Relaxed crystal structures

NiGeTeO6 (R3), relaxed in r2SCAN:
{"group": "R3", "cell": {"a": 5.035, "c": 13.066}, "sites": [["Ni", "3a", 0, 0, 0.978], ["Te", "3a", 0, 0, 0.2791], ["Ge", "3a", 0, 0, 0.774], ["O", "9b", 0.0189, 0.395, 0.5376], ["O", "9b", 0.0352, 0.7053, 0.3685]]}

Ru4Si3Te (R3), no spin, relaxed in r2SCAN:
{"group": "R3", "cell": {"a": 6.792, "c": 8.635}, "sites": [["Ru", "3a", 0, 0, 0.135], ["Ru", "9b", 0.3265, 0.4174, 0.286], ["Te", "3a", 0, 0, 0.842], ["Si", "9b", 0.9443, 0.2023, 0.3873]]}

Ru4SnSi3 (R3), no spin, relaxed in r2SCAN:
{"group": "R3", "cell": {"a": 6.741, "c": 8.622}, "sites": [["Ru", "3a", 0, 0, 0.135], ["Ru", "9b", 0.33, 0.412, 0.2824], ["Sn", "3a", 0, 0, 0.8404], ["Si", "9b", 0.9458, 0.2163, 0.3859]]}

CrRu3Si3Te (R3), relaxed in r2SCAN:
{"group": "R3", "cell": {"a": 6.888, "c": 8.608}, "sites": [["Cr", "3a", 0, 0, 0.135], ["Ru", "9b", 0.318, 0.4037, 0.2815], ["Te", "3a", 0, 0, 0.8379], ["Si", "9b", 0.9517, 0.1972, 0.3849]]}

CrRu3Si3Te (R3), no spin, relaxed in r2SCAN:
{"group": "R3", "cell": {"a": 6.806, "c": 8.472}, "sites": [["Cr", "3a", 0, 0, 0.135], ["Ru", "9b", 0.3239, 0.4092, 0.2927], ["Te", "3a", 0, 0, 0.8486], ["Si", "9b", 0.9438, 0.209, 0.3914]]}

Al2TeO6 (R3), relaxed in r2SCAN:
{"group": "R3", "cell": {"a": 4.915, "c": 13.235}, "sites": [["Al", "3a", 0, 0, 0.98], ["Te", "3a", 0, 0, 0.2883], ["Al", "3a", 0, 0, 0.7812], ["O", "9b", 0.0264, 0.3989, 0.5498], ["O", "9b", 0.0064, 0.6781, 0.3753]]}
